Relaxed structures: P63/mmc GaSe(0001) on R3m Sb2TeSe2(0001)

9 cells of GaSe(0001) on 7 of Sb2TeSe2(0001), with [2-1-10] along [41-50]; the film is strained by −3.5% and −3.5% in the plane and +2.0% along its normal. The learned potential PET-MAD placed the film on the substrate, for up to three pairs of terminations. DFT then relaxed up to 6 Å on each side of the interface, with the rest of the substrate held and the rest of the film rigid, and the same atoms of each slab alone.

The interface (54 Ga, 42 Sb, 96 Se and 21 Te atoms), relaxed in r2SCAN+rVV10:
213
Lattice="-2.0567 10.6871 0 -8.227 -7.1247 0 0 0 64.8" pbc="T T F"
Se -8.222 -4.75 6.645
Se -6.165 -1.188 6.645
Se -2.052 -1.188 6.645
Se -8.222 2.375 6.645
Se -4.108 2.375 6.645
Se -6.165 5.937 6.645
Se -2.052 5.937 6.645
Sb -6.168 -3.563 8.141
Sb -8.225 0 8.141
Sb -4.111 0 8.141
Sb -10.281 3.562 8.141
Sb -6.168 3.562 8.141
Sb -2.054 3.562 8.141
Sb -4.111 7.124 8.141
Se -8.221 -2.372 9.972
Se -4.108 -2.373 9.972
Se -6.165 1.19 9.972
Se -2.051 1.19 9.972
Se -8.221 4.752 9.972
Se -4.108 4.752 9.972
Se -2.051 8.315 9.972
Sb -8.227 -4.75 11.82
Sb -6.17 -1.188 11.82
Sb -2.057 -1.188 11.82
Sb -8.227 2.375 11.82
Sb -4.114 2.375 11.82
Sb -6.17 5.937 11.82
Sb -2.057 5.937 11.82
Te -6.17 -3.562 13.59
Te -8.227 0 13.59
Te -4.114 0 13.59
Te 0 0 13.59
Te -6.17 3.562 13.59
Te -2.057 3.562 13.59
Te -4.114 7.125 13.59
Se -8.227 -2.375 16.578
Se -4.114 -2.375 16.578
Se -6.17 1.187 16.578
Se -2.057 1.188 16.578
Se -8.227 4.75 16.578
Se -4.114 4.75 16.578
Se -2.057 8.312 16.578
Sb -8.227 -4.75 18.085
Sb -6.17 -1.188 18.085
Sb -2.057 -1.188 18.085
Sb -8.227 2.375 18.085
Sb -4.114 2.375 18.085
Sb -6.17 5.937 18.085
Sb -2.057 5.937 18.085
Se -6.17 -3.562 19.891
Se -8.227 0 19.891
Se -4.114 0 19.891
Se 0 0 19.891
Se -6.17 3.562 19.891
Se -2.057 3.562 19.891
Se -4.114 7.125 19.891
Sb -8.227 -2.375 21.739
Sb -4.114 -2.375 21.739
Sb -6.17 1.187 21.739
Sb -2.057 1.188 21.739
Sb -8.227 4.75 21.739
Sb -4.114 4.75 21.739
Sb -2.057 8.312 21.739
Te -8.227 -4.75 23.509
Te -6.17 -1.188 23.509
Te -2.057 -1.188 23.509
Te -8.227 2.375 23.509
Te -4.114 2.375 23.509
Te -6.17 5.937 23.509
Te -2.057 5.937 23.509
Se -6.17 -3.562 26.497
Se -8.227 0 26.497
Se -4.114 0 26.497
Se 0 0 26.497
Se -6.17 3.562 26.497
Se -2.057 3.562 26.497
Se -4.114 7.125 26.497
Sb -8.227 -2.375 28.003
Sb -4.114 -2.375 28.003
Sb -6.17 1.187 28.003
Sb -2.057 1.188 28.003
Sb -8.227 4.75 28.003
Sb -4.114 4.75 28.003
Sb -2.057 8.312 28.003
Se -8.232 -4.75 29.839
Se -6.172 -1.186 29.805
Se -2.056 -1.192 29.833
Se -8.224 2.378 29.834
Se -4.116 2.375 29.831
Se -6.17 5.941 29.836
Se -2.058 5.936 29.842
Sb -6.171 -3.551 31.644
Sb -4.121 -0.006 31.648
Sb -0.002 -0.002 31.635
Sb -8.224 0 31.652
Sb -6.166 3.568 31.653
Sb -2.068 3.567 31.66
Sb -4.117 7.12 31.665
Te -8.236 -2.376 33.419
Te -4.116 -2.376 33.429
Te -6.157 1.188 33.424
Te -2.074 1.164 33.402
Te -8.228 4.772 33.396
Te -4.117 4.75 33.439
Te -2.034 8.298 33.41
Se -2.132 5.347 36.948
Se -6.914 -2.979 36.964
Se -4.19 -0.581 36.955
Se -7.635 0.585 36.957
Se -1.43 1.792 36.994
Se -4.876 2.963 36.951
Se -8.307 4.134 37.004
Se -5.559 6.523 36.952
Se -2.836 8.922 36.986
Ga -5.55 -4.561 38.187
Ga -2.84 -2.179 38.178
Ga -6.246 -0.988 38.17
Ga -0.081 0.198 38.216
Ga -3.503 1.39 38.179
Ga -6.921 2.549 38.186
Ga -0.75 3.782 38.183
Ga -4.187 4.942 38.17
Ga -1.46 7.323 38.178
Ga -5.558 -4.552 40.613
Ga -2.823 -2.179 40.607
Ga -6.246 -0.989 40.605
Ga -0.077 0.197 40.628
Ga -3.505 1.385 40.61
Ga -6.928 2.568 40.612
Ga -0.76 3.765 40.611
Ga -4.188 4.946 40.605
Ga -1.447 7.32 40.608
Se -6.931 -2.969 41.826
Se -4.189 -0.594 41.826
Se -7.617 0.593 41.826
Se -1.447 1.781 41.826
Se -4.875 2.968 41.826
Se -8.303 4.156 41.826
Se -2.132 5.343 41.826
Se -5.56 6.531 41.826
Se -2.818 8.905 41.826
Se -5.555 -4.548 45.139
Se -2.813 -2.173 45.139
Se -6.241 -0.986 45.139
Se -0.071 0.202 45.139
Se -3.498 1.389 45.139
Se -6.926 2.577 45.139
Se -0.756 3.764 45.139
Se -4.184 4.952 45.139
Se -1.442 7.327 45.139
Ga -6.925 -2.965 46.353
Ga -4.183 -0.59 46.353
Ga -7.611 0.597 46.353
Ga -1.441 1.785 46.353
Ga -4.869 2.972 46.353
Ga -8.296 4.16 46.353
Ga -2.126 5.347 46.353
Ga -5.554 6.535 46.353
Ga -2.812 8.91 46.353
Ga -6.923 -2.963 48.779
Ga -4.181 -0.588 48.779
Ga -7.609 0.6 48.779
Ga -1.438 1.787 48.779
Ga -4.866 2.974 48.779
Ga -8.294 4.162 48.779
Ga -2.124 5.349 48.779
Ga -5.552 6.537 48.779
Ga -2.81 8.912 48.779
Se -5.551 -4.546 49.994
Se -2.809 -2.171 49.994
Se -6.237 -0.984 49.994
Se -0.067 0.204 49.994
Se -3.495 1.391 49.994
Se -6.923 2.579 49.994
Se -0.753 3.766 49.994
Se -4.18 4.954 49.994
Se -1.438 7.329 49.994
Se -6.926 -2.964 53.308
Se -4.184 -0.589 53.308
Se -7.612 0.598 53.308
Se -1.442 1.786 53.308
Se -4.87 2.973 53.308
Se -8.298 4.161 53.308
Se -2.127 5.348 53.308
Se -5.555 6.536 53.308
Se -2.813 8.911 53.308
Ga -5.554 -4.547 54.524
Ga -2.812 -2.172 54.524
Ga -6.24 -0.985 54.524
Ga -0.07 0.202 54.524
Ga -3.498 1.39 54.524
Ga -6.926 2.577 54.524
Ga -0.755 3.765 54.524
Ga -4.183 4.952 54.524
Ga -1.441 7.327 54.524
Ga -5.564 -4.548 56.957
Ga -2.821 -2.173 56.957
Ga -6.249 -0.986 56.957
Ga -0.079 0.202 56.957
Ga -3.507 1.389 56.957
Ga -6.935 2.577 56.957
Ga -0.764 3.764 56.957
Ga -4.192 4.952 56.957
Ga -1.45 7.327 56.957
Se -6.934 -2.964 58.175
Se -4.192 -0.589 58.175
Se -7.62 0.599 58.175
Se -1.45 1.786 58.175
Se -4.877 2.974 58.175
Se -8.305 4.161 58.175
Se -2.135 5.348 58.175
Se -5.563 6.536 58.175
Se -2.821 8.911 58.175

The strained slab of P63/mmc GaSe(0001) alone (54 Ga and 54 Se atoms), relaxed in r2SCAN+rVV10:
108
Lattice="-2.0567 10.6871 0 -8.227 -7.1247 0 0 0 34.56" pbc="T T F"
Se -6.934 -2.968 6.672
Se -4.192 -0.593 6.672
Se -7.62 0.594 6.672
Se -1.45 1.782 6.672
Se -4.878 2.969 6.672
Se -8.306 4.157 6.672
Se -2.135 5.344 6.672
Se -5.563 6.532 6.672
Se -2.821 8.906 6.672
Ga -5.564 -4.552 7.89
Ga -2.822 -2.177 7.89
Ga -6.25 -0.99 7.89
Ga -0.079 0.198 7.89
Ga -3.507 1.385 7.89
Ga -6.935 2.573 7.89
Ga -0.765 3.76 7.89
Ga -4.193 4.948 7.89
Ga -1.45 7.323 7.89
Ga -5.556 -4.551 10.322
Ga -2.814 -2.176 10.322
Ga -6.242 -0.989 10.322
Ga -0.072 0.199 10.322
Ga -3.499 1.386 10.322
Ga -6.927 2.573 10.322
Ga -0.757 3.761 10.322
Ga -4.185 4.948 10.322
Ga -1.443 7.323 10.322
Se -6.928 -2.968 11.539
Se -4.185 -0.593 11.539
Se -7.613 0.595 11.539
Se -1.443 1.782 11.539
Se -4.871 2.97 11.539
Se -8.299 4.157 11.539
Se -2.129 5.345 11.539
Se -5.556 6.532 11.539
Se -2.814 8.907 11.539
Se -5.551 -4.546 14.852
Se -2.809 -2.171 14.852
Se -6.237 -0.984 14.852
Se -0.067 0.203 14.852
Se -3.495 1.391 14.852
Se -6.923 2.578 14.852
Se -0.752 3.766 14.852
Se -4.18 4.953 14.852
Se -1.438 7.328 14.852
Ga -6.921 -2.963 16.067
Ga -4.179 -0.588 16.067
Ga -7.607 0.599 16.067
Ga -1.437 1.786 16.067
Ga -4.865 2.974 16.067
Ga -8.293 4.161 16.067
Ga -2.122 5.349 16.067
Ga -5.55 6.536 16.067
Ga -2.808 8.911 16.067
Ga -6.919 -2.961 18.492
Ga -4.177 -0.586 18.492
Ga -7.605 0.601 18.492
Ga -1.435 1.789 18.492
Ga -4.862 2.976 18.492
Ga -8.29 4.163 18.492
Ga -2.12 5.351 18.492
Ga -5.548 6.538 18.492
Ga -2.806 8.913 18.492
Se -5.548 -4.544 19.707
Se -2.805 -2.17 19.707
Se -6.233 -0.982 19.707
Se -0.063 0.205 19.707
Se -3.491 1.393 19.707
Se -6.919 2.58 19.707
Se -0.749 3.768 19.707
Se -4.177 4.955 19.707
Se -1.434 7.33 19.707
Se -6.923 -2.963 23.021
Se -4.18 -0.588 23.021
Se -7.608 0.6 23.021
Se -1.438 1.787 23.021
Se -4.866 2.975 23.021
Se -8.294 4.162 23.021
Se -2.124 5.35 23.021
Se -5.551 6.537 23.021
Se -2.809 8.912 23.021
Ga -5.551 -4.546 24.237
Ga -2.808 -2.171 24.237
Ga -6.236 -0.983 24.237
Ga -0.066 0.204 24.237
Ga -3.494 1.392 24.237
Ga -6.922 2.579 24.237
Ga -0.752 3.766 24.237
Ga -4.179 4.954 24.237
Ga -1.437 7.329 24.237
Ga -5.56 -4.546 26.67
Ga -2.817 -2.172 26.67
Ga -6.245 -0.984 26.67
Ga -0.075 0.203 26.67
Ga -3.503 1.391 26.67
Ga -6.931 2.578 26.67
Ga -0.761 3.766 26.67
Ga -4.189 4.953 26.67
Ga -1.446 7.328 26.67
Se -6.93 -2.962 27.888
Se -4.188 -0.587 27.888
Se -7.616 0.6 27.888
Se -1.446 1.788 27.888
Se -4.874 2.975 27.888
Se -8.302 4.162 27.888
Se -2.131 5.35 27.888
Se -5.559 6.537 27.888
Se -2.817 8.912 27.888
